Relaxed structures from a DFT study of Ca on Si's site in SiC (P63mc); 4H polytype, quasi-cubic (k) Si site

They can include metastable forms, forms that only their symmetry keeps from distorting, and reference structures, such as a clean host or a free molecule. Many lattices were held, and may come from another functional.

A supercell with the defect (36 C, 1 Ca and 35 Si atoms, charge -2), relaxed in r2SCAN:
72
Lattice="9.228 0 0 4.614 7.9917 0 0 0 10.0714" pbc="T T T"
C 4.614 2.664 1.89
C 7.697 2.656 1.887
C 10.759 2.656 1.887
C 6.149 5.338 1.887
C 9.228 5.328 1.872
C 12.308 5.338 1.887
C 7.68 7.99 1.887
C 10.777 7.99 1.887
C 0 0 2.221
Si 3.072 1.773 2.514
Si 6.157 1.773 2.514
Si 4.614 4.445 2.514
Si 7.687 4.438 2.499
Si 10.77 4.438 2.499
Si 9.228 7.108 2.499
Si 9.228 1.764 2.573
Si 6.142 7.11 2.573
Si 12.315 7.109 2.573
C 3.075 1.775 4.414
C 6.153 1.775 4.414
C 4.614 4.441 4.414
C 7.694 4.442 4.39
C 10.763 4.441 4.39
C 9.229 7.1 4.39
C 9.228 1.809 4.463
C 6.182 7.087 4.463
C 12.275 7.087 4.463
Si 0 0 5.044
Si 4.614 2.664 5.047
Si 7.692 2.68 5.042
Si 10.765 2.679 5.042
Si 6.167 5.321 5.042
Si 9.228 5.328 5.023
Si 12.29 5.321 5.042
Si 7.704 7.982 5.042
Si 10.754 7.982 5.042
C 0 0 6.95
C 4.614 2.664 6.941
C 7.685 2.685 6.903
C 10.772 2.685 6.904
C 6.168 5.313 6.904
C 9.228 5.328 6.913
C 12.288 5.312 6.903
C 7.712 7.986 6.903
C 10.745 7.986 6.904
Si 1.579 0.911 7.547
Si 7.65 0.911 7.547
Si 9.228 3.547 7.546
Si 4.614 6.169 7.547
Si 7.686 6.218 7.546
Si 10.77 6.218 7.546
Si 4.615 0.882 7.581
Si 3.071 3.554 7.581
Si 6.157 3.555 7.581
C 1.802 1.04 9.315
C 7.427 1.04 9.315
C 4.614 5.912 9.315
C 9.228 3.548 9.44
C 7.687 6.217 9.44
C 10.769 6.217 9.44
C 4.615 0.872 9.471
C 3.062 3.559 9.471
C 6.166 3.56 9.471
Ca 0 0 10.047
Si 3.082 0.024 10.048
Si 6.147 0.024 10.047
Si 1.562 2.656 10.047
Si 7.667 2.657 10.048
Si 3.094 5.311 10.048
Si 6.134 5.311 10.047
Si 4.614 2.664 10.065
Si 9.228 5.328 10.052

A supercell with the defect (128 C, 1 Ca and 127 Si atoms, charge -2), relaxed in r2SCAN:
256
Lattice="12.304 0 0 6.152 10.6556 0 0 0 20.1428" pbc="T T T"
Si 9.23 5.328 0.002
Si 15.377 5.328 0.003
Si 12.304 10.652 0.003
C 1.536 2.661 1.887
C 4.613 2.663 1.888
C 7.692 2.663 1.887
C 10.768 2.661 1.887
C 6.152 5.33 1.887
C 9.232 5.33 1.894
C 12.304 5.326 1.888
C 15.376 5.33 1.895
C 7.689 7.994 1.887
C 10.764 7.992 1.888
C 13.842 7.992 1.888
C 16.918 7.994 1.887
C 9.225 10.654 1.886
C 12.304 10.651 1.895
C 15.382 10.654 1.886
C 0 0 2.217
Si 3.07 1.772 2.512
Si 6.153 1.775 2.51
Si 9.236 1.771 2.512
Si 4.614 4.441 2.51
Si 7.692 4.441 2.51
Si 10.767 4.432 2.514
Si 13.843 4.433 2.514
Si 6.152 7.113 2.512
Si 9.222 7.108 2.514
Si 12.304 7.104 2.51
Si 15.387 7.108 2.514
Si 10.761 9.772 2.514
Si 13.849 9.771 2.514
Si 12.305 1.769 2.562
Si 7.684 9.772 2.561
Si 16.925 9.772 2.56
C 3.075 1.776 4.419
C 6.154 1.778 4.412
C 9.233 1.775 4.419
C 4.617 4.442 4.412
C 7.692 4.441 4.412
C 10.766 4.444 4.416
C 13.846 4.444 4.416
C 6.154 7.109 4.419
C 9.232 7.103 4.416
C 12.306 7.105 4.412
C 15.38 7.103 4.416
C 10.772 9.769 4.416
C 13.841 9.769 4.416
C 12.306 1.817 4.463
C 7.727 9.75 4.462
C 16.886 9.75 4.461
Si 0.001 0.001 4.998
Si 6.153 0 5.031
Si 4.613 2.664 5.031
Si 7.694 2.663 5.031
Si 10.767 2.672 5.049
Si 13.843 2.673 5.049
Si 3.077 5.329 5.03
Si 6.153 5.332 5.031
Si 9.23 5.329 5.03
Si 12.305 5.328 5.03
Si 7.698 7.989 5.049
Si 10.767 7.993 5.03
Si 13.843 7.993 5.03
Si 16.912 7.989 5.049
Si 9.236 10.652 5.049
Si 15.374 10.652 5.049
C 0 0 6.918
C 3.083 0.004 6.938
C 6.152 0.002 6.925
C 9.222 0.004 6.938
C 1.545 2.667 6.938
C 4.616 2.665 6.925
C 7.689 2.665 6.925
C 10.76 2.668 6.938
C 3.078 5.327 6.925
C 6.152 5.327 6.925
C 9.227 5.327 6.925
C 12.304 5.328 6.923
C 4.614 7.985 6.938
C 7.69 7.985 6.938
C 10.766 7.992 6.923
C 13.842 7.992 6.923
Si 1.535 0.886 7.552
Si 4.615 0.89 7.558
Si 7.688 0.89 7.558
Si 10.768 0.886 7.552
Si 3.078 3.551 7.558
Si 6.152 3.551 7.552
Si 9.225 3.551 7.557
Si 12.304 3.55 7.555
Si 4.615 6.213 7.557
Si 7.688 6.213 7.557
Si 10.764 6.215 7.55
Si 13.843 6.214 7.55
Si 6.151 8.882 7.552
Si 9.227 8.879 7.555
Si 12.303 8.88 7.55
Si 15.38 8.879 7.555
C 1.536 0.886 9.448
C 10.765 0.886 9.448
C 6.15 3.55 9.448
C 12.302 3.551 9.449
C 10.763 6.213 9.444
C 13.841 6.213 9.444
C 6.15 8.878 9.448
C 9.227 8.878 9.449
C 12.302 8.879 9.444
C 15.378 8.878 9.449
C 4.614 0.888 9.451
C 7.687 0.888 9.451
C 3.077 3.55 9.451
C 9.224 3.55 9.451
C 4.613 6.212 9.451
C 7.687 6.212 9.451
Si -0.001 -0.001 10.071
Si 3.075 0 10.071
Si 6.151 0.001 10.071
Si 9.228 0 10.071
Si 1.537 2.662 10.071
Si 4.615 2.664 10.074
Si 7.688 2.664 10.074
Si 10.765 2.662 10.071
Si 3.077 5.326 10.071
Si 6.151 5.325 10.074
Si 9.226 5.326 10.071
Si 12.303 5.327 10.068
Si 4.614 7.991 10.071
Si 7.688 7.991 10.071
Si 10.766 7.991 10.068
Si 13.841 7.99 10.068
C 12.304 5.329 11.95
C 10.767 7.991 11.95
C 0 0 11.954
C 3.076 0 11.956
C 6.152 0.001 11.954
C 9.228 -0.001 11.956
C 1.538 2.664 11.956
C 4.615 2.665 11.958
C 7.689 2.664 11.958
C 10.766 2.664 11.956
C 3.077 5.327 11.954
C 6.152 5.326 11.958
C 9.227 5.327 11.954
C 4.614 7.992 11.956
C 7.69 7.992 11.956
C 13.841 7.991 11.95
Si 3.078 1.777 12.59
Si 6.153 1.776 12.594
Si 9.228 1.777 12.59
Si 12.305 1.773 12.593
Si 4.615 4.441 12.594
Si 7.691 4.44 12.594
Si 10.767 4.443 12.586
Si 13.842 4.443 12.585
Si 6.153 7.104 12.591
Si 9.231 7.104 12.586
Si 12.305 7.104 12.587
Si 15.379 7.104 12.585
Si 7.688 9.77 12.593
Si 10.769 9.766 12.585
Si 13.841 9.766 12.585
Si 16.922 9.77 12.593
C 3.08 1.778 14.475
C 6.154 1.778 14.483
C 9.229 1.778 14.476
C 12.306 1.775 14.479
C 4.616 4.442 14.483
C 7.692 4.442 14.484
C 10.769 4.447 14.468
C 13.843 4.448 14.468
C 6.154 7.105 14.476
C 9.235 7.103 14.468
C 12.306 7.105 14.475
C 15.377 7.103 14.468
C 7.69 9.771 14.479
C 10.773 9.766 14.468
C 13.84 9.766 14.468
C 16.923 9.771 14.479
Si 0.002 0.001 15.143
Si 4.613 2.663 15.115
Si 7.694 2.663 15.115
Si 10.769 2.672 15.099
Si 13.842 2.673 15.098
Si 6.153 5.332 15.115
Si 9.232 5.33 15.108
Si 12.305 5.33 15.105
Si 15.378 5.33 15.108
Si 7.699 7.991 15.099
Si 10.768 7.992 15.105
Si 13.842 7.992 15.105
Si 16.911 7.991 15.099
Si 9.235 10.651 15.098
Si 12.305 10.653 15.108
Si 15.376 10.651 15.099
C 0.001 0.001 17.033
C 4.613 2.663 16.998
C 7.693 2.663 16.998
C 10.767 2.684 16.96
C 13.843 2.685 16.959
C 6.152 5.331 16.998
C 9.23 5.329 16.987
C 12.304 5.33 16.988
C 15.379 5.329 16.987
C 7.708 7.982 16.96
C 10.769 7.99 16.988
C 13.839 7.99 16.988
C 16.9 7.982 16.96
C 9.247 10.645 16.959
C 15.363 10.644 16.96
C 12.305 10.654 16.987
Si 1.588 0.916 17.618
Si 4.614 0.881 17.633
Si 7.691 0.88 17.633
Si 10.716 0.915 17.619
Si 12.304 3.546 17.615
Si 3.07 3.554 17.633
Si 6.152 3.552 17.632
Si 9.234 3.554 17.633
Si 4.608 6.22 17.633
Si 7.695 6.22 17.633
Si 10.765 6.215 17.625
Si 13.841 6.215 17.625
Si 6.15 8.822 17.62
Si 9.224 8.882 17.615
Si 12.303 8.879 17.625
Si 15.382 8.881 17.616
C 1.83 1.056 19.386
C 10.471 1.054 19.388
C 6.149 8.541 19.388
C 4.66 0.88 19.524
C 7.642 0.879 19.523
C 12.303 3.546 19.509
C 3.093 3.595 19.524
C 6.151 3.551 19.521
C 9.21 3.594 19.524
C 4.583 6.178 19.523
C 7.718 6.179 19.524
C 10.767 6.216 19.519
C 13.837 6.215 19.518
C 9.224 8.88 19.509
C 12.301 8.874 19.518
C 15.377 8.878 19.509
Ca 0.005 0.004 20.095
Si 3.106 0.027 20.117
Si 9.198 0.025 20.117
Si 1.577 2.675 20.117
Si 4.613 2.663 20.134
Si 7.691 2.662 20.134
Si 10.726 2.674 20.116
Si 6.151 5.33 20.133
Si 12.303 5.319 20.135
Si 4.621 7.953 20.117
Si 7.679 7.952 20.116
Si 10.759 7.994 20.135
Si 13.845 7.993 20.136

A supercell with the defect (36 C, 1 Ca and 35 Si atoms, charge -2), relaxed in HSE06 with r2SCAN's correction to the forces for the k-mesh:
72
Lattice="9.2062 0 0 4.6031 7.9728 0 0 0 10.0483" pbc="T T T"
C 7.68 2.649 1.878
C 10.734 2.649 1.879
C 4.604 2.657 1.882
C 6.135 5.325 1.879
C 9.207 5.314 1.863
C 12.279 5.325 1.878
C 7.662 7.97 1.878
C 10.752 7.97 1.879
C 0.001 -0.001 2.216
Si 3.067 1.771 2.504
Si 6.145 1.771 2.504
Si 4.606 4.436 2.504
Si 7.672 4.429 2.488
Si 10.747 4.429 2.488
Si 9.21 7.093 2.488
Si 9.209 1.764 2.566
Si 6.132 7.093 2.566
Si 12.286 7.093 2.566
C 3.075 1.777 4.4
C 6.145 1.777 4.4
C 9.213 1.812 4.45
C 4.61 4.436 4.4
C 7.682 4.437 4.375
C 10.744 4.437 4.375
C 6.175 7.076 4.45
C 9.213 7.089 4.375
C 12.252 7.075 4.45
Si 0.004 0.003 5.023
Si 4.607 2.661 5.032
Si 7.676 2.677 5.026
Si 10.744 2.677 5.027
Si 6.156 5.311 5.026
Si 9.21 5.318 5.008
Si 12.264 5.31 5.026
Si 7.69 7.967 5.026
Si 10.73 7.967 5.026
C 0.002 0 6.925
C 4.605 2.658 6.922
C 7.668 2.679 6.884
C 10.748 2.679 6.884
C 6.155 5.299 6.884
C 9.208 5.315 6.893
C 12.26 5.299 6.884
C 7.695 7.967 6.884
C 10.721 7.967 6.884
Si 1.572 0.906 7.522
Si 7.632 0.906 7.522
Si 9.205 3.536 7.525
Si 4.602 6.154 7.522
Si 7.667 6.201 7.525
Si 10.744 6.201 7.526
Si 4.602 0.878 7.561
Si 3.063 3.543 7.562
Si 6.141 3.544 7.561
C 1.79 1.031 9.288
C 7.406 1.031 9.289
C 4.597 5.895 9.288
C 4.598 0.865 9.446
C 3.049 3.546 9.446
C 6.145 3.547 9.446
C 9.201 3.535 9.414
C 7.664 6.197 9.414
C 10.738 6.197 9.415
Si 3.072 0.021 10.02
Si 6.129 0.021 10.02
Si 1.555 2.648 10.02
Si 7.646 2.649 10.02
Si 4.601 2.655 10.038
Si 3.084 5.296 10.021
Si 6.117 5.296 10.02
Si 9.204 5.313 10.025
Ca 13.807 7.971 10.024

A supercell with the defect (36 C, 1 Ca and 35 Si atoms, charge -2), relaxed in PBEsol with r2SCAN's correction to the forces for the k-mesh:
72
Lattice="9.2371 0 0 4.6185 7.9995 0 0 0 10.0796" pbc="T T T"
C 4.619 2.666 1.889
C 7.706 2.658 1.885
C 10.77 2.658 1.885
C 6.156 5.342 1.885
C 9.238 5.332 1.869
C 12.32 5.342 1.884
C 7.689 7.996 1.885
C 10.788 7.996 1.885
C 0.001 -0.001 2.214
Si 3.078 1.777 2.512
Si 6.166 1.777 2.512
Si 7.698 4.444 2.496
Si 10.783 4.444 2.496
Si 4.622 4.451 2.512
Si 9.241 7.116 2.496
Si 9.24 1.772 2.57
Si 6.155 7.116 2.57
Si 12.327 7.116 2.57
C 3.085 1.783 4.414
C 6.166 1.783 4.414
C 4.626 4.452 4.414
C 7.708 4.453 4.388
C 10.78 4.453 4.388
C 9.245 7.113 4.388
C 9.244 1.819 4.461
C 6.195 7.1 4.461
C 12.294 7.1 4.461
Si 0.004 0.004 5.035
Si 4.622 2.67 5.049
Si 7.702 2.687 5.042
Si 10.78 2.687 5.042
Si 6.177 5.329 5.042
Si 9.241 5.337 5.024
Si 12.305 5.329 5.042
Si 7.716 7.994 5.042
Si 10.767 7.994 5.042
C 0.002 0 6.942
C 4.62 2.666 6.945
C 7.693 2.688 6.906
C 10.783 2.688 6.906
C 6.175 5.317 6.906
C 9.238 5.333 6.916
C 12.301 5.317 6.906
C 7.721 7.993 6.906
C 10.756 7.993 6.906
Si 1.576 0.908 7.542
Si 7.659 0.907 7.543
Si 9.236 3.548 7.549
Si 4.617 6.177 7.543
Si 7.692 6.222 7.549
Si 10.78 6.222 7.549
Si 4.618 0.881 7.587
Si 3.073 3.555 7.587
Si 6.161 3.555 7.587
C 1.793 1.033 9.318
C 7.434 1.032 9.318
C 4.612 5.919 9.318
C 9.231 3.547 9.444
C 7.689 6.218 9.444
C 10.772 6.217 9.444
C 4.614 0.867 9.479
C 3.059 3.558 9.478
C 6.166 3.558 9.478
Si 3.081 0.018 10.055
Si 6.152 0.018 10.054
Si 1.557 2.658 10.054
Si 4.615 2.664 10.071
Si 7.674 2.657 10.055
Si 3.092 5.317 10.055
Si 6.139 5.317 10.054
Si 9.234 5.331 10.056
Ca 4.617 7.998 10.051
